Relaxed surfaces of Sr3CdS4 (Pmmm)

Miller indices refer to the conventional cell with roughly a = 4.2 Å, b = 5.9 Å, c = 8.4 Å. A slab's termination, or an adsorbate's site, needn't be the most stable one. Unless it was free, the lattice is the bulk crystal's, which may come from another functional.

A (010) slab (3 Cd, 12 S and 9 Sr atoms), relaxed in r2SCAN with the first 8 atoms held:
24
Lattice="4.1693 0 0 0 8.3062 0 0 0 30.2827" pbc="T T F"
Sr 0 0 13.653
S 2.085 2.24 13.653
Cd 0 4.153 13.653
S 2.085 6.067 13.653
S 0 0 16.63
Sr 2.085 2.136 16.63
S 0 4.153 16.63
Sr 2.085 6.17 16.63
Sr 0 0 7.682
S 2.085 2.252 7.692
S 2.085 6.054 7.692
Cd 0 4.153 8.027
S 0 0 10.653
Sr 2.085 2.117 10.656
Sr 2.085 6.189 10.656
S 0 4.153 10.753
Sr 0 0 19.593
S 2.085 2.223 19.61
S 2.085 6.083 19.61
Cd 0 4.153 19.708
Sr 2.085 2.093 22.508
S 0 4.153 22.507
Sr 2.085 6.213 22.508
S 0 0 22.6

A (102) slab (4 Cd, 16 S and 12 Sr atoms), relaxed in r2SCAN with the first 16 atoms held:
32
Lattice="5.9531 0 0 0 11.7697 0 0 0 24.4581" pbc="T T F"
S 0 11.62 10.642
Sr 2.977 11.693 10.716
Sr 0 2.908 10.758
S 2.977 2.908 10.758
Sr 2.977 5.892 10.8
Cd 0 8.793 10.758
S 2.977 8.793 10.758
S 0 5.965 10.873
S 0 8.666 13.585
Sr 2.977 2.939 13.742
Cd 0 5.839 13.7
S 2.977 5.839 13.7
Sr 2.977 8.739 13.658
Sr 0 11.724 13.7
S 2.977 11.724 13.7
S 0 3.012 13.816
S 2.977 5.861 7.735
S 2.977 11.742 7.732
S 0 2.758 7.785
Sr 2.977 2.847 7.752
Sr 2.977 8.87 7.849
Sr 0 5.899 7.91
S 0 8.952 8.031
Cd 0 0.002 8.076
Cd 0 2.86 16.382
S 0 5.68 16.427
Sr 0 8.733 16.548
Sr 2.977 5.762 16.609
Sr 2.977 0.016 16.706
S 0 0.105 16.673
S 2.977 2.89 16.726
S 2.977 8.771 16.723

A (101) slab (3 Cd, 12 S and 9 Sr atoms), relaxed in r2SCAN with the first 8 atoms held:
24
Lattice="5.9531 0 0 0 9.2939 0 0 0 25.7202" pbc="T T F"
Sr 0 7.423 11.426
S 2.977 7.423 11.426
S 0 4.487 12.285
Sr 2.977 4.579 12.331
Cd 0 1.841 13.289
S 2.977 1.841 13.289
Sr 2.977 8.397 14.248
S 0 8.49 14.294
S 2.977 9.076 7.593
Sr 0 9.07 7.734
Sr 2.977 6.362 8.588
S 0 6.265 8.658
S 2.977 3.705 9.552
Cd 0 3.822 9.809
Sr 2.977 0.972 10.336
S 0 1.098 10.41
Sr 0 5.56 15.346
S 2.977 5.585 15.366
S 0 2.572 15.928
Sr 2.977 2.7 16.008
Cd 0 9.289 16.774
S 2.977 0.131 17.064
Sr 2.977 6.889 18.036
S 0 6.983 17.982
